Relaxed structures: I4/mmm La2O2Te(102) on P4mm PbTiO3(100)

1 cell of La2O2Te(102) on 4 of PbTiO3(100), with [010] along [001]; the film is strained by +0.9% and +0.5% in the plane and −0.4% along its normal. The learned potential PET-MAD placed the film on the substrate, for up to three pairs of terminations. DFT then relaxed up to 6 Å on each side of the interface, with the rest of the substrate held and the rest of the film rigid, and the same atoms of each slab alone.

The interface (22 La, 82 O, 20 Pb, 11 Te and 20 Ti atoms), relaxed in r2SCAN+rVV10:
155
Lattice="0 4.1329 0 -15.5813 0 0 0 0 50.4" pbc="T T F"
O -13.636 2.581 6.518
O -9.741 2.581 6.518
O -5.845 2.581 6.518
O -1.95 2.581 6.518
Pb -15.572 3.959 6.53
Pb -11.676 3.959 6.53
Pb -7.781 3.959 6.53
Pb -3.886 3.959 6.53
O -13.64 0.439 8.379
O -9.745 0.439 8.379
O -5.849 0.439 8.379
O -1.954 0.439 8.379
Ti -13.63 2.214 8.366
Ti -9.735 2.214 8.366
Ti -5.839 2.214 8.366
Ti -1.944 2.214 8.366
O -11.688 2.579 8.398
O -7.793 2.579 8.398
O -3.898 2.579 8.398
O -0.002 2.579 8.398
O -13.637 2.558 10.37
O -9.742 2.558 10.37
O -5.847 2.558 10.37
O -1.951 2.558 10.37
Pb -15.573 4.118 10.394
Pb -11.678 4.118 10.394
Pb -7.783 4.118 10.394
Pb -3.887 4.118 10.394
O -13.634 0.443 12.304
O -9.738 0.443 12.304
O -5.843 0.443 12.304
O -1.948 0.443 12.304
Ti -13.634 2.231 12.304
Ti -9.738 2.231 12.304
Ti -5.843 2.231 12.304
Ti -1.948 2.231 12.304
O -11.686 2.542 12.304
O -7.791 2.542 12.304
O -3.895 2.542 12.304
O 0 2.542 12.304
Pb -11.686 0.016 14.251
Pb -7.791 0.016 14.251
Pb -3.895 0.016 14.251
Pb 0 0.016 14.251
O -13.634 2.542 14.251
O -9.738 2.542 14.251
O -5.843 2.542 14.251
O -1.948 2.542 14.251
O -13.634 0.443 16.199
O -9.738 0.443 16.199
O -5.843 0.443 16.199
O -1.948 0.443 16.199
Ti -13.634 2.231 16.199
Ti -9.738 2.231 16.199
Ti -5.843 2.231 16.199
Ti -1.948 2.231 16.199
O -11.686 2.542 16.199
O -7.791 2.542 16.199
O -3.895 2.542 16.199
O 0 2.542 16.199
Pb -11.686 0.016 18.147
Pb -7.791 0.016 18.147
Pb -3.895 0.016 18.147
Pb 0 0.016 18.147
O -13.634 2.542 18.147
O -9.738 2.542 18.147
O -5.843 2.542 18.147
O -1.948 2.542 18.147
Ti -5.851 2.222 20.049
O -7.791 2.57 20.049
O -5.878 0.445 20.096
O -13.622 0.458 20.058
O -9.696 0.461 20.13
O -1.971 0.451 20.09
Ti -13.602 2.224 20.074
Ti -9.728 2.239 20.114
Ti -1.965 2.231 20.108
O -11.644 2.544 20.116
O -3.932 2.531 20.103
O -0.008 2.539 20.087
Pb -7.81 0.069 22.017
O -5.996 2.498 22.025
O -13.613 2.578 21.979
O -1.989 2.553 22.03
Pb -0.042 4.109 21.974
Pb -3.888 0.074 22.1
O -9.575 2.524 22.131
Pb -11.583 0.013 22.184
O -5.86 0.426 23.85
Ti -13.566 2.226 23.838
Ti -5.895 2.176 23.835
O -1.994 0.441 23.92
O -15.53 2.496 23.942
O -11.651 2.481 23.892
O -13.68 0.443 23.96
Ti -2.171 2.288 24.039
O -3.989 2.493 23.961
Ti -9.645 2.232 24.139
O -9.785 0.445 24.21
O -7.692 2.461 24.423
La -0.237 0.328 25.536
O -1.7 2.423 25.842
O -9.862 2.43 26.042
La -10.795 0.353 26.657
Te -13.483 2.437 26.66
La -7.628 2.452 27.197
O -8.72 0.373 27.72
Te -4.928 0.399 27.819
O -0.934 0.354 27.807
La -2.022 2.423 28.294
La -14.484 0.365 29.088
O -15.549 2.429 29.63
O -7.67 2.443 29.556
Te -11.461 2.443 29.662
La -8.655 0.376 30.221
La -5.537 2.44 30.706
O -14.377 0.368 31.368
O -6.586 0.372 31.366
Te -2.694 0.373 31.366
La -15.382 2.435 32.005
La -12.264 0.38 32.456
O -13.271 2.438 33.1
Te -9.38 2.439 33.1
O -5.482 2.435 33.102
La -6.487 0.369 33.739
La -3.368 2.446 34.19
O -12.167 0.368 34.836
O -4.375 0.372 34.834
Te -0.484 0.373 34.834
La -13.172 2.435 35.473
La -10.054 0.38 35.924
O -11.061 2.438 36.568
Te -7.169 2.439 36.568
O -3.271 2.435 36.57
La -4.276 0.369 37.208
La -1.158 2.446 37.658
Te -13.855 0.373 38.302
O -9.957 0.368 38.304
O -2.165 0.372 38.302
La -11.009 2.44 38.943
La -7.863 0.371 39.32
O -8.854 2.438 39.986
Te -4.99 2.433 40.045
O -1.07 2.439 40.03
La -2.144 0.377 40.633
La -14.523 2.441 41.198
O -7.848 0.37 41.724
O -0.008 0.374 41.738
Te -11.663 0.374 41.775
La -8.875 2.441 42.28
La -5.8 0.377 42.841
O -6.77 2.437 43.359
Te -2.878 2.444 43.497
O -14.857 2.438 43.568
La -0.212 0.379 43.95

The strained slab of I4/mmm La2O2Te(102) alone (22 La, 22 O and 11 Te atoms), relaxed in r2SCAN+rVV10:
55
Lattice="0 4.1329 0 -15.5813 0 0 0 0 32" pbc="T T F"
La -0.771 0.367 6.853
O -1.709 2.433 7.215
Te -13.713 2.433 7.334
O -9.836 2.432 7.439
La -10.825 0.366 7.968
La -7.751 2.433 8.551
Te -4.999 0.366 9.048
O -8.776 0.366 9.095
O -1.024 0.366 9.064
La -2.096 2.433 9.578
La -14.481 0.365 10.186
O -15.541 2.432 10.789
Te -11.601 2.433 10.788
O -7.761 2.433 10.851
La -8.743 0.366 11.506
La -5.585 2.432 11.88
O -14.425 0.363 12.536
O -6.634 0.367 12.534
Te -2.742 0.368 12.534
La -15.43 2.43 13.174
La -12.312 0.375 13.625
O -13.319 2.433 14.269
Te -9.428 2.434 14.268
O -5.529 2.43 14.271
La -6.534 0.364 14.908
La -3.416 2.441 15.359
O -12.215 0.363 16.005
O -4.423 0.367 16.003
Te -0.532 0.368 16.003
La -13.22 2.43 16.642
La -10.101 0.375 17.093
O -11.109 2.433 17.737
Te -7.217 2.434 17.737
O -3.319 2.43 17.739
La -4.324 0.364 18.376
La -1.206 2.441 18.827
Te -13.903 0.368 19.471
O -10.005 0.363 19.473
O -2.213 0.367 19.471
La -11.057 2.435 20.111
La -7.911 0.366 20.489
O -8.902 2.433 21.155
Te -5.038 2.428 21.214
O -1.117 2.434 21.199
La -2.192 0.372 21.802
La -14.57 2.436 22.367
Te -11.711 0.369 22.944
O -7.896 0.365 22.892
O -0.056 0.369 22.906
La -8.923 2.436 23.449
La -5.847 0.372 24.009
O -6.818 2.432 24.528
O -14.905 2.433 24.736
Te -2.926 2.439 24.666
La -0.26 0.374 25.118

The interface (22 La, 82 O, 20 Pb, 11 Te and 20 Ti atoms), relaxed in r2SCAN+rVV10:
155
Lattice="0 4.1329 0 -15.5813 0 0 0 0 51.2" pbc="T T F"
O -15.578 2.51 6.603
O -11.683 2.51 6.603
O -7.788 2.51 6.603
O -3.892 2.51 6.603
O -13.633 0.468 6.713
O -9.738 0.468 6.713
O -5.842 0.468 6.713
O -1.947 0.468 6.713
Ti -13.636 2.236 6.792
Ti -9.741 2.236 6.792
Ti -5.845 2.236 6.792
Ti -1.95 2.236 6.792
Pb -11.686 0.076 8.456
Pb -7.791 0.076 8.456
Pb -3.896 0.076 8.456
Pb 0 0.076 8.456
O -13.634 2.512 8.601
O -9.738 2.512 8.601
O -5.843 2.512 8.601
O -1.948 2.512 8.601
O -13.635 0.462 10.567
O -9.74 0.462 10.567
O -5.845 0.462 10.567
O -1.949 0.462 10.567
Ti -13.64 2.227 10.587
Ti -9.745 2.227 10.587
Ti -5.849 2.227 10.587
Ti -1.954 2.227 10.587
O -11.685 2.549 10.564
O -7.79 2.549 10.564
O -3.894 2.549 10.564
O 0.001 2.549 10.564
Pb -11.686 0.016 12.5
Pb -7.791 0.016 12.5
Pb -3.895 0.016 12.5
Pb 0 0.016 12.5
O -13.634 2.542 12.5
O -9.738 2.542 12.5
O -5.843 2.542 12.5
O -1.948 2.542 12.5
O -13.634 0.443 14.448
O -9.738 0.443 14.448
O -5.843 0.443 14.448
O -1.948 0.443 14.448
Ti -13.634 2.231 14.448
Ti -9.738 2.231 14.448
Ti -5.843 2.231 14.448
Ti -1.948 2.231 14.448
O -11.686 2.542 14.448
O -7.791 2.542 14.448
O -3.895 2.542 14.448
O 0 2.542 14.448
Pb -11.686 0.016 16.396
Pb -7.791 0.016 16.396
Pb -3.895 0.016 16.396
Pb 0 0.016 16.396
O -13.634 2.542 16.396
O -9.738 2.542 16.396
O -5.843 2.542 16.396
O -1.948 2.542 16.396
O -13.634 0.443 18.343
O -9.738 0.443 18.343
O -5.843 0.443 18.343
O -1.948 0.443 18.343
Ti -13.634 2.231 18.343
Ti -9.738 2.231 18.343
Ti -5.843 2.231 18.343
Ti -1.948 2.231 18.343
O -11.686 2.542 18.343
O -7.791 2.542 18.343
O -3.895 2.542 18.343
O 0 2.542 18.343
Pb -3.868 0.013 20.215
Pb -7.875 0.016 20.257
O -13.626 2.544 20.289
O -9.71 2.543 20.291
O -5.874 2.551 20.27
O -1.946 2.558 20.269
Pb -15.548 4.119 20.272
Pb -11.702 4.112 20.29
O -5.856 0.435 22.225
O -1.981 0.447 22.214
Ti -5.895 2.233 22.189
Ti -1.956 2.23 22.249
O -15.573 2.5 22.231
O -11.676 2.519 22.222
O -3.916 2.561 22.181
O -13.601 0.421 22.264
O -9.698 0.433 22.281
Ti -13.617 2.207 22.314
Ti -9.769 2.207 22.319
O -7.797 2.58 22.294
Pb -4.149 0.058 23.88
O -5.778 2.567 24.094
O -1.975 2.567 24.139
Pb -0.008 4.108 24.063
O -13.566 2.53 24.219
O -9.76 2.552 24.203
Pb -11.709 4.08 24.187
Pb -7.802 3.836 24.256
La -2.895 2.062 26.35
O -12.012 4.123 26.739
O -3.865 4.103 26.767
Te -0.268 4.113 27.168
La -13.023 2.087 27.321
La -9.925 4.127 28.022
O -11.003 2.061 28.511
Te -7.221 2.083 28.494
O -3.207 2.049 28.658
La -4.271 4.114 29.103
La -1.113 2.048 29.771
Te -13.734 4.114 30.315
O -9.955 4.124 30.318
O -2.161 4.115 30.362
La -10.956 2.056 30.98
La -7.799 4.12 31.426
O -1.056 2.049 32.078
O -8.846 2.053 32.077
Te -4.954 2.054 32.077
La -2.061 4.116 32.716
La -14.524 2.061 33.167
O -15.531 4.119 33.811
Te -11.64 4.12 33.811
O -7.742 4.115 33.813
La -8.746 2.05 34.45
La -5.628 4.127 34.901
O -14.427 2.049 35.547
O -6.635 2.053 35.545
Te -2.744 2.054 35.545
La -15.432 4.116 36.184
La -12.314 2.061 36.635
O -13.321 4.119 37.279
Te -9.429 4.12 37.279
O -5.531 4.115 37.281
La -6.536 2.05 37.918
La -3.418 4.127 38.369
O -12.217 2.049 39.015
O -4.425 2.053 39.013
Te -0.533 2.054 39.013
La -13.269 4.121 39.653
La -10.123 2.052 40.031
O -11.114 4.119 40.697
O -3.33 4.12 40.741
Te -7.25 4.113 40.756
La -4.404 2.058 41.344
La -1.201 4.122 41.909
O -10.108 2.05 42.435
O -2.268 2.055 42.448
Te -13.923 2.054 42.486
La -11.135 4.122 42.991
La -8.059 2.058 43.551
O -9.03 4.118 44.07
Te -5.138 4.125 44.208
O -1.536 4.119 44.278
La -2.472 2.06 44.66
